Relaxed structures from a DFT study of NEt3 adsorbed on amorphous SiO2 with 4.1 F per nm²

They can include metastable forms and reference structures, such as a clean host or a free molecule. Learned potentials proposed many of the starting structures, and made any amorphous part.

A slab (C6F6H21NO54Si29), relaxed in r2SCAN+rVV10 with the first 34 atoms held:
117
Lattice="12.0481 0 0 -0.1842 12.0409 0 0 0 31" pbc="T T F"
H 6.495 8.504 5
H 1.397 2.37 5.221
H 5.891 4.253 5.189
H 11.44 11.547 5.236
O 0.269 11.591 5.618
O 0.771 2.226 5.933
O 8.161 3.645 6.092
H 10.633 4.226 6.212
Si 6.606 3.958 6.436
Si 6.571 8.685 6.449
Si 0.771 0.764 6.654
O 7.192 10.182 6.744
H 2.94 4.14 6.884
Si 9.444 3.98 7.027
O 5.941 2.668 7.147
O 7.549 7.546 7.092
O 5.076 8.57 7.086
O 2.237 0.405 7.21
O 6.488 5.182 7.481
O 9.145 0.083 7.704
O 11.695 0.874 7.784
O 9.067 5.368 7.81
O 3.884 10.753 7.875
O 9.703 2.679 7.951
Si 7.654 6.183 7.968
Si 7.948 10.878 8
Si 3.326 0.06 8.346
Si 10.2 1.178 8.301
Si 4.285 9.267 8.312
O 8.806 9.659 8.647
O 2.967 8.441 8.835
O 6.863 11.426 9.101
O 5.329 9.28 9.562
O 2.308 11.819 9.685
Si 3.007 4.293 8.328
O 2.991 5.887 8.47
O 4.47 1.165 8.659
Si 5.357 2.518 8.66
O 4.38 3.75 8.988
O 1.801 3.566 9.131
O 7.312 6.451 9.522
Si 2.843 7.023 9.578
O 6.539 2.624 9.778
O 10.351 1.101 9.903
Si 9.185 9.479 10.223
O 1.411 6.789 10.306
O 10.663 10.019 10.511
O 11.744 3.279 10.56
O 4.138 7.037 10.567
Si 1.315 3.305 10.658
O 9.01 7.962 10.735
Si 7.104 11.496 10.709
O 9.051 3.186 10.755
Si 10.463 2.369 10.915
Si 4.974 8.396 10.918
Si 7.617 2.447 10.971
Si 7.666 7.083 10.958
Si 2.003 0.282 11.136
O 7.96 0.872 11.053
O 8.147 10.349 11.099
O 1.968 1.913 11.205
O 0.321 11.804 11.364
O 6.412 7.961 11.516
O 1.747 4.564 11.608
O 5.85 11.363 11.732
Si 1.218 6.099 11.774
Si 11.406 10.605 11.82
O 4.006 9.253 11.884
O 7.975 5.936 12.047
O 2.752 11.607 12.254
O 10.717 1.835 12.408
O 11.76 6.052 12.398
O 0.212 9.352 12.378
O 7.098 2.817 12.465
H 3.914 5.443 12.565
O 1.951 7.207 12.724
O 10.351 11.263 12.88
Si 3.362 10.276 12.964
H 5.247 4.436 13.127
H 5.377 6.185 13.204
C 4.687 5.351 13.323
H 3.434 3.186 13.45
Si 1.145 8.475 13.375
Si 5.896 11.393 13.374
Si 10.254 0.716 13.465
Si 8.563 5.704 13.518
F 9.196 4.26 13.582
Si 7.365 1.934 13.812
O 6.177 0.852 13.93
O 8.73 1.07 13.853
Si 11.318 6.478 13.915
O 9.729 6.755 13.888
O 2.275 9.504 13.892
F 7.123 10.538 13.86
O 4.546 10.75 13.944
H 0.998 2.855 14.009
H 1.978 1.381 14.129
O 0.104 7.781 14.417
C 3.078 3.195 14.482
C 1.806 2.369 14.562
F 7.436 5.809 14.595
C 4.095 5.381 14.721
F 11.115 0.857 14.771
N 2.871 4.592 14.856
F 11.584 5.29 14.906
F 7.274 2.897 15.041
H 3.833 6.412 14.98
H 3.873 2.719 15.087
H 4.873 5.063 15.435
H 1.464 2.217 15.585
H 1.298 4.318 16.192
C 2.296 4.755 16.196
H 2.156 5.83 16.347
H 3.203 3.091 17.278
C 3.093 4.174 17.364
H 4.09 4.608 17.447
H 2.567 4.375 18.299

A slab (C6F6H21NO54Si29), relaxed in r2SCAN+rVV10 with the first 34 atoms held:
117
Lattice="12.0481 0 0 -0.1842 12.0409 0 0 0 31" pbc="T T F"
H 6.495 8.504 5
H 1.397 2.37 5.221
H 5.891 4.253 5.189
H 11.44 11.547 5.236
O 0.269 11.591 5.618
O 0.771 2.226 5.933
O 8.161 3.645 6.092
H 10.633 4.226 6.212
Si 6.606 3.958 6.436
Si 6.571 8.685 6.449
Si 0.771 0.764 6.654
O 7.192 10.182 6.744
H 2.94 4.14 6.884
Si 9.444 3.98 7.027
O 5.941 2.668 7.147
O 7.549 7.546 7.092
O 5.076 8.57 7.086
O 2.237 0.405 7.21
O 6.488 5.182 7.481
O 9.145 0.083 7.704
O 11.695 0.874 7.784
O 9.067 5.368 7.81
O 3.884 10.753 7.875
O 9.703 2.679 7.951
Si 7.654 6.183 7.968
Si 7.948 10.878 8
Si 3.326 0.06 8.346
Si 10.2 1.178 8.301
Si 4.285 9.267 8.312
O 8.806 9.659 8.647
O 2.967 8.441 8.835
O 6.863 11.426 9.101
O 5.329 9.28 9.562
O 2.308 11.819 9.685
Si 3.012 4.294 8.327
O 3.007 5.888 8.476
O 4.471 1.163 8.659
Si 5.359 2.515 8.662
O 4.38 3.746 8.989
O 1.799 3.572 9.124
O 7.308 6.456 9.52
Si 2.84 7.026 9.579
O 6.533 2.623 9.788
O 10.347 1.099 9.902
Si 9.181 9.478 10.222
O 1.389 6.802 10.273
O 11.732 3.288 10.542
O 10.661 10.019 10.494
Si 1.302 3.315 10.648
O 4.116 7.041 10.595
O 9.003 7.963 10.741
Si 7.102 11.496 10.71
O 9.045 3.184 10.753
Si 10.459 2.371 10.908
Si 4.965 8.402 10.925
Si 7.613 2.444 10.979
Si 7.66 7.081 10.959
Si 1.997 0.293 11.13
O 7.959 0.871 11.053
O 8.145 10.349 11.1
O 1.952 1.926 11.206
O 0.316 11.81 11.343
O 6.4 7.95 11.521
O 1.723 4.585 11.592
Si 1.183 6.121 11.738
O 5.852 11.365 11.737
Si 11.414 10.601 11.798
O 3.996 9.278 11.873
O 7.981 5.924 12.034
O 0.226 9.348 12.337
O 2.742 11.631 12.256
O 10.733 1.832 12.395
O 11.725 6.076 12.364
O 7.108 2.809 12.481
O 1.925 7.205 12.704
O 10.369 11.252 12.871
Si 3.348 10.295 12.958
Si 1.136 8.478 13.363
Si 5.894 11.384 13.38
Si 10.281 0.707 13.45
F 9.258 4.21 13.5
Si 8.573 5.633 13.492
H 3.6 5.392 13.577
H 4.024 2.973 13.74
O 8.755 1.039 13.837
Si 7.395 1.912 13.817
O 6.204 0.836 13.949
Si 11.313 6.479 13.899
O 9.713 6.687 13.931
H 5.093 6.875 13.936
O 2.255 9.52 13.876
F 7.103 10.501 13.863
O 4.529 10.768 13.942
H 2.185 4.546 14.179
C 3.206 4.844 14.436
O 0.062 7.806 14.387
F 7.422 5.639 14.547
C 4.046 3.583 14.647
F 11.16 0.862 14.742
H 4.167 8.146 14.751
H 5.087 3.825 14.862
F 11.689 5.29 14.858
C 4.9 7.355 14.898
F 7.364 2.86 15.061
H 5.836 7.806 15.23
H 3.664 2.971 15.466
N 3.103 5.774 15.557
C 4.383 6.373 15.933
H 5.146 5.605 16.147
H 1.683 4.472 16.325
C 2.428 5.174 16.709
H 4.224 6.912 16.869
H 0.996 6.762 16.975
H 3.126 4.584 17.326
C 1.726 6.211 17.57
H 2.425 6.932 17.996
H 1.207 5.728 18.4
